Relaxed surfaces of NNaTa4Ti9S25 (P3)

Miller indices refer to the conventional cell with roughly a = 12.3 Å, c = 6.8 Å. A slab's termination, or an adsorbate's site, needn't be the most stable one. Unless it was free, the lattice is the bulk crystal's, which may come from another functional.

A (0001) slab (2 N, 2 Na, 50 S, 8 Ta and 18 Ti atoms), relaxed in r2SCAN with the first 27 atoms held:
80
Lattice="12.2711 0 0 -6.1355 10.6271 0 0 0 26.6174" pbc="T T F"
Na 6.136 3.542 12.375
S 1.937 0.558 14.242
S 10.82 1.398 14.242
S 5.651 8.671 14.242
S 7.563 2.152 14.331
S 4.218 3.002 14.331
S 0.924 3.792 14.343
S -2.358 4.644 14.348
S 6.626 5.473 14.331
S 3.293 6.263 14.348
S 0 7.085 14.345
S -3.314 7.931 14.343
S 2.39 9.531 14.343
S -0.935 10.347 14.348
Ti 7.046 0.207 15.762
Ti 3.751 1.088 15.753
Ta 0.434 1.824 15.811
Ti 9.453 2.704 15.753
Ta 6.136 3.542 15.777
Ti 2.792 4.422 15.762
Ti -0.468 5.193 15.766
Ti 8.569 5.999 15.762
Ti 5.203 6.834 15.753
Ti 1.872 7.625 15.766
Ti -1.404 8.436 15.766
Ta -4.773 9.339 15.811
Ta 4.339 10.091 15.811
S 1.927 0.556 7.514
S 10.826 1.391 7.514
S 5.653 8.68 7.514
S 7.567 2.15 7.551
S 4.214 2.999 7.551
S 0.92 3.787 7.613
S -2.346 4.646 7.609
S 6.626 5.478 7.551
S 3.285 6.272 7.609
S 0 7.085 7.624
S -3.316 7.937 7.613
S 2.396 9.53 7.613
S -0.939 10.335 7.609
Ta 6.136 3.542 8.909
Ti 7.052 0.215 9.006
Ti 3.76 1.095 8.996
Ti 9.443 2.708 8.996
Ti 2.796 4.412 9.006
Ti -0.47 5.194 9.042
Ti 8.559 6 9.006
Ti 5.204 6.823 8.996
Ti 1.872 7.623 9.042
Ti -1.402 8.437 9.042
Ta 0.438 1.823 9.088
Ta -4.776 9.336 9.088
Ta 4.338 10.095 9.088
N 0 0 9.82
S 5.656 1.622 10.431
S 8.039 4.087 10.431
S 4.712 4.918 10.431
S 8.995 0.819 10.464
S 2.348 2.428 10.464
S -0.938 3.23 10.483
S 1.419 5.722 10.469
S -1.889 6.537 10.469
S 7.064 7.38 10.464
S 3.807 8.2 10.483
S 0.47 8.995 10.469
S -2.869 9.824 10.483
N 0 0 16.546
S 9 0.813 17.207
S 5.653 1.603 17.238
S 2.34 2.426 17.207
S -0.928 3.234 17.222
S 8.056 4.094 17.238
S 4.698 4.93 17.238
S 1.41 5.732 17.207
S -1.876 6.54 17.207
S 7.067 7.387 17.207
S 3.799 8.207 17.222
S 0.466 8.982 17.207
S -2.871 9.813 17.222
Na 6.136 3.542 19.153

A (0001) slab (2 N, 2 Na, 50 S, 8 Ta and 18 Ti atoms), relaxed in r2SCAN with the first 27 atoms held:
80
Lattice="12.2711 0 0 -6.1355 10.6271 0 0 0 26.5384" pbc="T T F"
Ti 7.046 0.207 10.837
Ti 3.751 1.088 10.828
Ti 9.453 2.704 10.828
Ti 2.792 4.422 10.837
Ti -0.468 5.193 10.841
Ti 8.569 5.999 10.837
Ti 5.203 6.834 10.828
Ti 1.872 7.625 10.841
Ti -1.404 8.436 10.841
Ta 0.434 1.824 10.886
Ta 6.136 3.542 10.852
Ta -4.773 9.339 10.886
Ta 4.339 10.091 10.886
N 0 0 11.617
S 9.002 0.815 12.277
S 5.649 1.599 12.293
S 2.34 2.424 12.277
S -0.926 3.233 12.296
S 8.061 4.093 12.293
S 4.696 4.935 12.293
S 1.407 5.73 12.281
S -1.877 6.544 12.281
S 7.065 7.389 12.277
S 3.798 8.209 12.296
S 0.47 8.981 12.281
S -2.873 9.812 12.296
Na 6.136 3.542 14.242
Na 6.136 3.542 7.466
S 1.936 0.557 9.317
S 10.821 1.398 9.317
S 5.65 8.673 9.317
S 7.558 2.154 9.387
S 4.222 3.004 9.387
S 0.926 3.791 9.418
S -2.358 4.644 9.419
S 6.626 5.469 9.387
S 3.293 6.263 9.419
S 0 7.085 9.418
S -3.316 7.93 9.418
S 2.39 9.534 9.418
S -0.935 10.347 9.419
S 1.95 0.56 16.05
S 10.812 1.409 16.05
S 5.645 8.659 16.05
S 0.939 3.793 16.144
S 0 7.085 16.132
S -3.32 7.917 16.144
S 2.381 9.544 16.144
S 7.547 2.172 16.189
S 4.243 3.006 16.189
S -2.366 4.644 16.153
S 6.617 5.45 16.189
S 3.297 6.256 16.153
S -0.931 10.354 16.153
Ti 7.046 0.213 17.583
Ti 3.769 1.082 17.573
Ta 0.444 1.822 17.604
Ti 9.45 2.723 17.573
Ti 2.797 4.418 17.583
Ti -0.468 5.196 17.556
Ti 8.563 5.996 17.583
Ti 5.188 6.823 17.573
Ti 1.87 7.624 17.556
Ti -1.402 8.434 17.556
Ta -4.779 9.331 17.604
Ta 4.335 10.1 17.604
Ta 6.136 3.542 17.721
N 0 0 18.332
S 9.01 0.807 19.011
S 2.329 2.42 19.011
S -0.919 3.238 19.015
S 1.405 5.738 19.002
S -1.869 6.542 19.002
S 7.067 7.4 19.011
S 3.79 8.212 19.015
S 0.464 8.975 19.002
S -2.872 9.803 19.015
S 5.647 1.591 19.064
S 8.069 4.095 19.064
S 4.69 4.941 19.064

A (0001) slab (2 N, 2 Na, 50 S, 8 Ta and 18 Ti atoms), relaxed in RPBE with the first 40 atoms held:
80
Lattice="12.3804 0 0 -6.1902 10.7218 0 0 0 27.7741" pbc="T T F"
Na 6.19 3.574 6.548
S 9.084 0.82 8.525
S 5.7 1.618 8.488
S 2.358 2.445 8.525
S -0.935 3.256 8.508
S 8.129 4.128 8.488
S 4.741 4.976 8.488
S 1.427 5.783 8.521
S -1.896 6.595 8.521
S 7.129 7.457 8.525
S 3.838 8.284 8.508
S 0.469 9.066 8.521
S -2.903 9.904 8.508
N 0 0 9.189
Ta 0.436 1.84 9.938
Ta -4.815 9.424 9.938
Ta 4.379 10.18 9.938
Ti 7.103 0.215 9.985
Ti 3.788 1.109 9.995
Ti 9.526 2.726 9.995
Ta 6.19 3.574 9.966
Ti 2.825 4.463 9.985
Ti -0.471 5.239 9.979
Ti 8.643 6.043 9.985
Ti 5.257 6.887 9.995
Ti 1.889 7.694 9.979
Ti -1.418 8.51 9.979
S 7.62 2.183 11.444
S 4.271 3.031 11.444
S 0.935 3.825 11.416
S -2.38 4.685 11.412
S 6.68 5.507 11.444
S 3.323 6.318 11.412
S 0 7.148 11.416
S -3.345 7.999 11.416
S 2.41 9.619 11.416
S -0.943 10.441 11.412
S 1.955 0.564 11.521
S 10.914 1.411 11.521
S 5.701 8.747 11.521
Na 6.19 3.574 13.753
S 9.086 0.819 16.033
S 5.707 1.642 16.025
S 2.356 2.444 16.033
S -0.939 3.258 16.022
S 8.105 4.121 16.025
S 4.759 4.959 16.025
S 1.427 5.778 16.034
S -1.9 6.597 16.034
S 7.128 7.459 16.033
S 3.839 8.28 16.022
S 0.473 9.069 16.034
S -2.899 9.906 16.022
N 0 0 16.698
Ta 0.441 1.838 17.441
Ta -4.819 9.421 17.441
Ta 4.378 10.185 17.441
Ti 7.112 0.219 17.496
Ti 3.796 1.109 17.504
Ti 9.522 2.733 17.504
Ti 2.824 4.454 17.496
Ti -0.475 5.241 17.484
Ti 8.635 6.049 17.496
Ti 5.253 6.88 17.504
Ti 1.889 7.69 17.484
Ti -1.414 8.512 17.484
Ta 6.19 3.574 17.551
S 0.937 3.822 18.923
S -2.378 4.687 18.918
S 3.32 6.319 18.918
S 0 7.148 18.922
S -3.349 7.999 18.923
S 2.412 9.622 18.923
S -0.943 10.437 18.918
S 1.955 0.564 19.023
S 10.914 1.411 19.023
S 7.626 2.18 18.954
S 4.265 3.028 18.954
S 6.68 5.514 18.954
S 5.701 8.746 19.023

A (0001) slab with H added as an adsorbate (1 H, 2 N, 2 Na, 50 S, 8 Ta and 18 Ti atoms), relaxed in RPBE with the first 40 atoms held:
81
Lattice="12.3804 0 0 -6.1902 10.7218 0 0 0 27.7741" pbc="T T F"
S 1.955 0.564 6.251
S 10.914 1.411 6.251
S 7.626 2.18 6.32
S 4.265 3.028 6.32
S 6.68 5.514 6.32
S 5.701 8.746 6.251
S 0.937 3.822 6.351
S -2.378 4.687 6.357
S 3.32 6.319 6.357
S 0 7.148 6.352
S -3.349 7.999 6.351
S 2.412 9.622 6.351
S -0.943 10.437 6.357
Ta 6.19 3.574 7.723
Ti 7.112 0.219 7.779
Ti 3.796 1.109 7.77
Ta 0.441 1.838 7.833
Ti 9.522 2.733 7.77
Ti 2.824 4.454 7.779
Ti -0.475 5.241 7.79
Ti 8.635 6.049 7.779
Ti 5.253 6.88 7.77
Ti 1.889 7.69 7.79
Ti -1.414 8.512 7.79
Ta -4.819 9.421 7.833
Ta 4.378 10.185 7.833
N 0 0 8.577
S 9.086 0.819 9.241
S 5.707 1.642 9.25
S 2.356 2.444 9.241
S 8.105 4.121 9.25
S 4.759 4.959 9.25
S 1.427 5.778 9.24
S -1.9 6.597 9.24
S 7.128 7.459 9.241
S 0.473 9.069 9.24
S -0.939 3.258 9.252
S 3.839 8.28 9.252
S -2.899 9.906 9.252
Na 6.19 3.574 11.521
S 1.927 0.528 13.772
S 10.927 1.378 13.773
S 7.62 2.154 13.838
S 4.252 3.005 13.838
S 0.939 3.826 13.841
S 6.672 5.495 13.835
S -3.34 7.953 13.841
S 5.691 8.747 13.773
S 2.375 9.595 13.842
S -2.374 4.671 13.876
S 3.3 6.303 13.876
S -0.009 7.125 13.874
S -0.951 10.401 13.875
Ta 6.183 3.555 15.24
Ti 7.084 0.191 15.314
Ti 3.768 1.038 15.286
Ta 0.482 1.913 15.294
Ti 9.567 2.718 15.289
Ti 2.819 4.45 15.315
Ti -0.48 5.24 15.327
Ti 8.642 6.014 15.315
Ti 5.21 6.901 15.288
Ti 1.859 7.659 15.327
Ti -1.406 8.476 15.327
Ta -4.77 9.307 15.295
Ta 4.26 10.158 15.295
N 6.182 10.699 16.183
S 9.084 0.802 16.771
S 5.698 1.606 16.771
S 2.35 2.411 16.77
S -0.937 3.223 16.785
S 8.109 4.104 16.772
S 4.739 4.943 16.772
S 1.426 5.763 16.789
S -1.905 6.563 16.789
S 7.111 7.44 16.771
S 3.834 8.271 16.785
S 0.454 9.048 16.788
S -2.923 9.88 16.784
H 6.182 10.7 17.208
Na 6.181 3.551 18.699

A (0001) slab with H added as an adsorbate (1 H, 2 N, 2 Na, 50 S, 8 Ta and 18 Ti atoms), relaxed in RPBE with the first 40 atoms held:
81
Lattice="12.3804 0 0 -6.1902 10.7218 0 0 0 27.7741" pbc="T T F"
Na 6.19 3.574 6.548
S 9.084 0.82 8.525
S 5.7 1.618 8.488
S 2.358 2.445 8.525
S -0.935 3.256 8.508
S 8.129 4.128 8.488
S 4.741 4.976 8.488
S 1.427 5.783 8.521
S -1.896 6.595 8.521
S 7.129 7.457 8.525
S 3.838 8.284 8.508
S 0.469 9.066 8.521
S -2.903 9.904 8.508
N 0 0 9.189
Ta 0.436 1.84 9.938
Ta -4.815 9.424 9.938
Ta 4.379 10.18 9.938
Ti 7.103 0.215 9.985
Ti 3.788 1.109 9.995
Ti 9.526 2.726 9.995
Ta 6.19 3.574 9.966
Ti 2.825 4.463 9.985
Ti -0.471 5.239 9.979
Ti 8.643 6.043 9.985
Ti 5.257 6.887 9.995
Ti 1.889 7.694 9.979
Ti -1.418 8.51 9.979
S 7.62 2.183 11.444
S 4.271 3.031 11.444
S 0.935 3.825 11.416
S -2.38 4.685 11.412
S 6.68 5.507 11.444
S 3.323 6.318 11.412
S 0 7.148 11.416
S -3.345 7.999 11.416
S 2.41 9.619 11.416
S -0.943 10.441 11.412
S 1.955 0.564 11.521
S 10.914 1.411 11.521
S 5.701 8.747 11.521
Na 6.171 3.582 13.748
S 9.129 0.833 16.037
S 5.753 1.636 16.035
S -0.899 3.278 16.032
S 8.14 4.077 16.016
S 0.582 9.093 16.025
S 2.406 2.455 16.063
S 4.81 4.965 16.055
S 1.499 5.79 16.058
S -1.866 6.61 16.114
S 7.212 7.475 16.13
S 3.906 8.305 16.054
S -2.847 9.884 16.113
N 0.012 0.064 16.705
Ti 7.202 0.288 17.527
Ti 3.842 1.095 17.528
Ta 0.474 1.94 17.48
Ti 9.563 2.722 17.547
Ti 2.886 4.453 17.517
Ti -0.431 5.281 17.491
Ti 8.622 5.847 17.502
Ti 5.335 6.905 17.53
Ti 2.024 7.685 17.506
Ti -1.166 8.57 17.466
Ta -4.876 9.558 17.465
Ta 4.367 10.24 17.501
Ta 6.186 3.529 17.576
S -3.266 7.974 18.835
S 0.089 7.161 18.944
S -0.861 10.438 18.947
S 7.66 2.176 19.002
S 4.3 3.029 19.002
S 0.986 3.841 18.963
S -2.321 4.671 18.96
S 6.726 5.493 18.985
S 3.383 6.327 18.954
S 2.477 9.639 18.971
S 1.989 0.58 19.068
S 10.962 1.44 19.076
S 5.764 8.783 19.062
H -3.278 7.994 20.189

A (0001) slab with OH added as an adsorbate (1 H, 2 N, 2 Na, 1 O, 50 S, 8 Ta and 18 Ti atoms), relaxed in RPBE with the first 40 atoms held:
82
Lattice="12.3804 0 0 -6.1902 10.7218 0 0 0 27.7741" pbc="T T F"
S 1.955 0.564 6.251
S 10.914 1.411 6.251
S 7.626 2.18 6.32
S 4.265 3.028 6.32
S 6.68 5.514 6.32
S 5.701 8.746 6.251
S 0.937 3.822 6.351
S -2.378 4.687 6.357
S 3.32 6.319 6.357
S 0 7.148 6.352
S -3.349 7.999 6.351
S 2.412 9.622 6.351
S -0.943 10.437 6.357
Ta 6.19 3.574 7.723
Ti 7.112 0.219 7.779
Ti 3.796 1.109 7.77
Ta 0.441 1.838 7.833
Ti 9.522 2.733 7.77
Ti 2.824 4.454 7.779
Ti -0.475 5.241 7.79
Ti 8.635 6.049 7.779
Ti 5.253 6.88 7.77
Ti 1.889 7.69 7.79
Ti -1.414 8.512 7.79
Ta -4.819 9.421 7.833
Ta 4.378 10.185 7.833
N 0 0 8.577
S 9.086 0.819 9.241
S 5.707 1.642 9.25
S 2.356 2.444 9.241
S 8.105 4.121 9.25
S 4.759 4.959 9.25
S 1.427 5.778 9.24
S -1.9 6.597 9.24
S 7.128 7.459 9.241
S 0.473 9.069 9.24
S -0.939 3.258 9.252
S 3.839 8.28 9.252
S -2.899 9.906 9.252
Na 6.19 3.574 11.521
S 5.763 8.902 13.723
S 7.73 2.361 13.828
S 6.75 5.675 13.77
S 3.37 6.471 13.834
S 0.055 7.327 13.811
S -3.284 8.175 13.806
S 2.473 9.802 13.818
S 4.318 3.193 13.853
S -2.304 4.839 13.863
S -0.907 10.652 13.856
S 1.909 0.851 14.042
S 11.135 1.627 14.046
S 0.963 3.842 14.154
Ta 6.243 3.773 15.219
Ti 8.714 6.241 15.241
Ti 5.293 7.025 15.231
Ti -1.341 8.685 15.247
Ti 7.191 0.399 15.264
Ti 3.855 1.225 15.342
Ti 9.615 2.891 15.346
Ti 2.836 4.674 15.319
Ti -0.419 5.449 15.283
Ti 1.937 7.895 15.25
Ta -4.769 9.502 15.345
Ta 4.427 10.269 15.351
Ta 0.488 1.915 16.043
N 6.2 10.637 16.149
S 8.153 4.334 16.744
S -1.855 6.815 16.726
S 7.19 7.565 16.739
S 0.532 9.235 16.713
S 9.115 0.954 16.76
S 5.819 1.802 16.754
S 4.841 5.163 16.752
S 1.485 6.015 16.756
S 3.872 8.388 16.759
S -2.812 10.03 16.769
S 2.663 2.742 16.866
S -1.032 3.672 16.877
O 0.372 1.501 17.98
H 0.524 2.243 18.588
Na 6.253 3.74 18.699

A (0001) slab (2 N, 2 Na, 50 S, 8 Ta and 18 Ti atoms), relaxed in RPBE with the first 40 atoms held:
80
Lattice="12.3804 0 0 -6.1902 10.7218 0 0 0 27.7741" pbc="T T F"
S 1.955 0.564 6.251
S 10.914 1.411 6.251
S 7.626 2.18 6.32
S 4.265 3.028 6.32
S 6.68 5.514 6.32
S 5.701 8.746 6.251
S 0.937 3.822 6.351
S -2.378 4.687 6.357
S 3.32 6.319 6.357
S 0 7.148 6.352
S -3.349 7.999 6.351
S 2.412 9.622 6.351
S -0.943 10.437 6.357
Ta 6.19 3.574 7.723
Ti 7.112 0.219 7.779
Ti 3.796 1.109 7.77
Ta 0.441 1.838 7.833
Ti 9.522 2.733 7.77
Ti 2.824 4.454 7.779
Ti -0.475 5.241 7.79
Ti 8.635 6.049 7.779
Ti 5.253 6.88 7.77
Ti 1.889 7.69 7.79
Ti -1.414 8.512 7.79
Ta -4.819 9.421 7.833
Ta 4.378 10.185 7.833
N 0 0 8.577
S 9.086 0.819 9.241
S 5.707 1.642 9.25
S 2.356 2.444 9.241
S 8.105 4.121 9.25
S 4.759 4.959 9.25
S 1.427 5.778 9.24
S -1.9 6.597 9.24
S 7.128 7.459 9.241
S 0.473 9.069 9.24
S -0.939 3.258 9.252
S 3.839 8.28 9.252
S -2.899 9.906 9.252
Na 6.19 3.574 11.521
S 1.973 0.636 13.783
S 10.942 1.482 13.782
S 6.706 5.593 13.849
S 5.725 8.828 13.782
S 7.65 2.251 13.853
S 4.283 3.104 13.853
S 0.959 3.898 13.888
S -2.35 4.76 13.893
S 3.342 6.4 13.894
S 0.023 7.224 13.886
S -3.325 8.075 13.888
S 2.434 9.696 13.889
S -0.924 10.511 13.896
Ti 7.132 0.28 15.316
Ti 3.798 1.164 15.315
Ti 9.576 2.801 15.311
Ta 6.214 3.656 15.271
Ti 2.833 4.539 15.314
Ti -0.448 5.316 15.322
Ti 8.674 6.131 15.314
Ti 5.268 6.982 15.309
Ti 1.906 7.767 15.322
Ti -1.389 8.583 15.323
Ta 0.463 1.905 15.366
Ta -4.798 9.496 15.367
Ta 4.403 10.257 15.367
N 0.023 0.074 16.123
S 9.106 0.894 16.779
S 5.727 1.703 16.788
S 2.381 2.522 16.78
S -0.91 3.332 16.797
S 8.143 4.202 16.788
S 4.771 5.045 16.789
S 1.449 5.857 16.784
S -1.872 6.67 16.784
S 7.153 7.532 16.779
S 3.859 8.359 16.799
S 0.491 9.14 16.784
S -2.88 9.976 16.799
Na 6.214 3.648 18.728
